Relaxed structures from a DFT study of Sn substituting for Al at the (101)[010] symmetric tilt grain boundary in θ-CuAl2

They can include metastable forms and reference structures, such as a clean host or a free molecule. Learned potentials proposed many of the starting structures, and made any amorphous part.

A bicrystal and its third vector (Al111Cu56Sn), relaxed in r2SCAN:
168
Lattice="9.0021 -3.8423 -0.0002 6.0014 7.6847 0.0002 -0.0002 0.0008 26.5485" pbc="T T T"
Cu 6.038 -1.503 0.003
Al 4.075 0.084 0.003
Al 10.078 0.085 0.003
Al 0.993 0.964 0.003
Al 6.994 0.966 0.003
Cu 3.038 2.338 0.003
Cu 9.038 2.338 0.003
Al 7.075 3.926 0.003
Al 13.077 3.926 0.003
Al 3.994 4.806 0.003
Al 9.998 4.805 0.003
Cu 6.038 6.181 0.003
Al 8.063 -1.404 1.562
Al 5.062 2.438 1.564
Al 11.063 2.436 1.564
Al 8.062 6.279 1.563
Cu 8.966 -3.801 1.954
Cu 5.967 0.04 1.955
Cu 11.967 0.041 1.954
Cu 8.966 3.883 1.954
Al 2.095 1.575 2.364
Al 8.095 1.576 2.364
Al 5.094 5.418 2.365
Al 11.095 5.419 2.364
Al 3.967 0.071 3.494
Al 9.969 0.071 3.494
Al 6.967 3.913 3.496
Al 12.968 3.915 3.495
Cu 9 -2.263 3.804
Cu 6 1.579 3.804
Cu 12 1.58 3.806
Cu 8.999 5.421 3.804
Al 6.959 -0.769 4.168
Al 3.961 3.074 4.166
Al 9.96 3.074 4.167
Al 6.959 6.916 4.166
Al 2.039 1.582 5.356
Al 8.041 1.584 5.358
Al 5.038 5.425 5.358
Al 11.039 5.424 5.362
Cu 3.003 -0.764 5.686
Cu 9.004 -0.761 5.687
Cu 6.004 3.08 5.689
Cu 12.003 3.082 5.689
Al 8.044 -3.099 6.031
Al 5.046 0.74 6.027
Al 11.046 0.742 6.033
Al 8.046 4.585 6.032
Al 6.969 -0.753 7.222
Al 3.97 3.091 7.216
Al 9.969 3.092 7.224
Al 6.97 6.935 7.217
Cu 3.011 0.751 7.554
Cu 9.012 0.756 7.561
Cu 6.01 4.6 7.559
Cu 12.012 4.593 7.568
Al 3.972 -1.593 7.898
Al 9.979 -1.591 7.889
Al 12.973 2.249 7.894
Al 6.975 2.255 7.893
Al 8.059 -3.072 9.085
Al 5.061 0.756 9.068
Al 11.057 0.754 9.082
Al 8.049 4.606 9.088
Cu 3.021 2.255 9.436
Cu 6.007 6.106 9.444
Cu 6.014 -1.594 9.457
Cu 9.011 2.261 9.451
Al 2.045 -0.075 9.752
Al 8.053 -0.084 9.75
Al 5.043 3.765 9.75
Al 11.041 3.759 9.765
Al 3.913 -1.582 10.895
Al 9.942 -1.583 10.886
Al 12.924 2.247 10.898
Al 6.915 2.262 10.873
Cu 6.031 -0.049 11.303
Cu 3.048 3.783 11.315
Cu 9.029 3.8 11.326
Cu 6.036 7.644 11.305
Al 3.963 1.386 11.647
Al 10.032 1.479 11.644
Al 6.901 -2.502 11.692
Al 6.95 5.291 11.668
Cu 8.996 -2.398 13.277
Al 11.136 -1.101 13.278
Al 4.986 -0.959 13.277
Al 1.939 -0.096 13.271
Sn 8.059 -0.014 13.279
Cu 5.916 1.515 13.277
Cu 11.964 1.488 13.277
Al 13.998 2.893 13.277
Al 7.794 3.108 13.277
Al 10.895 3.744 13.276
Al 4.932 3.779 13.275
Cu 8.964 5.367 13.277
Al 6.901 -2.502 14.861
Al 3.962 1.386 14.907
Al 10.032 1.481 14.91
Al 6.949 5.292 14.885
Cu 3.047 3.783 15.239
Cu 9.029 3.8 15.228
Cu 6.031 -0.049 15.25
Cu 6.034 7.645 15.25
Al 3.912 -1.581 15.659
Al 9.941 -1.583 15.669
Al 12.924 2.247 15.656
Al 6.914 2.263 15.681
Al 2.044 -0.075 16.802
Al 8.052 -0.083 16.804
Al 5.043 3.766 16.804
Al 11.041 3.759 16.788
Cu 6.013 -1.593 17.096
Cu 3.021 2.255 17.118
Cu 9.01 2.262 17.102
Cu 6.006 6.106 17.11
Al 8.058 -3.072 17.469
Al 5.06 0.757 17.486
Al 11.056 0.755 17.473
Al 8.048 4.607 17.465
Al 3.971 -1.593 18.656
Al 9.978 -1.59 18.665
Al 12.972 2.25 18.66
Al 6.975 2.256 18.661
Cu 3.01 0.751 19
Cu 9.011 0.756 18.993
Cu 6.009 4.601 18.995
Cu 12.011 4.593 18.986
Al 6.968 -0.752 19.332
Al 3.969 3.092 19.338
Al 9.968 3.093 19.33
Al 6.969 6.936 19.337
Al 8.044 -3.098 20.523
Al 5.045 0.74 20.527
Al 11.046 0.743 20.521
Al 8.046 4.586 20.522
Cu 3.002 -0.763 20.868
Cu 9.003 -0.76 20.867
Cu 6.004 3.081 20.865
Cu 12.002 3.083 20.865
Al 2.038 1.583 21.198
Al 8.04 1.584 21.196
Al 5.037 5.426 21.196
Al 11.039 5.425 21.192
Al 6.958 -0.768 22.386
Al 3.96 3.075 22.388
Al 9.959 3.075 22.387
Al 6.958 6.917 22.388
Cu 8.999 -2.261 22.75
Cu 11.999 1.581 22.748
Cu 5.999 1.58 22.75
Cu 8.998 5.422 22.75
Al 3.966 0.072 23.06
Al 9.968 0.073 23.06
Al 6.966 3.914 23.058
Al 12.967 3.916 23.059
Al 2.094 1.577 24.19
Al 8.094 1.577 24.189
Al 5.093 5.42 24.189
Al 11.094 5.42 24.189
Cu 8.965 -3.8 24.6
Cu 5.966 0.041 24.6
Cu 11.967 0.042 24.6
Cu 8.965 3.884 24.6
Al 8.063 -1.403 24.992
Al 5.061 2.439 24.99
Al 11.062 2.437 24.99
Al 8.061 6.281 24.992

A bicrystal and its third vector (Al27Cu14Sn), relaxed in r2SCAN:
42
Lattice="3.0007 3.8423 0.0002 -3.0007 3.8423 0 0.001 0.0005 26.7891" pbc="T T T"
Al 1.086 3.918 0.002
Al -1.997 4.798 0.002
Cu 0.048 6.175 0.002
Al -0.926 2.433 1.567
Cu -0.024 0.035 1.961
Al -0.895 5.41 2.367
Al 0.976 3.905 3.503
Cu 0.004 1.575 3.816
Al -2.04 3.068 4.176
Al -0.958 5.429 5.377
Cu 0.002 3.081 5.699
Al 2.045 4.584 6.048
Al -2.031 3.096 7.241
Cu 0.009 4.601 7.576
Al 0.968 2.253 7.914
Al 2.054 4.615 9.094
Cu 0.005 6.116 9.474
Al -0.97 3.779 9.777
Al 0.909 2.271 10.908
Cu -0.005 7.646 11.376
Al 0.953 5.272 11.644
Cu -0.132 1.479 13.397
Al 1.888 2.988 13.397
Sn -1.011 3.854 13.396
Al 0.952 5.271 15.15
Cu -0.004 7.647 15.417
Al 0.91 2.273 15.885
Al -0.969 3.781 17.017
Cu 0.006 6.118 17.32
Al 2.056 4.616 17.699
Al 0.97 2.255 18.879
Cu 0.011 4.603 19.217
Al -2.029 3.098 19.552
Al 2.047 4.587 20.745
Cu 0.004 3.083 21.095
Al -0.956 5.431 21.417
Al -2.038 3.07 22.617
Cu 0.006 1.577 22.978
Al 0.978 3.907 23.29
Al -0.893 5.412 24.426
Cu -0.022 0.037 24.832
Al -0.925 2.434 25.226
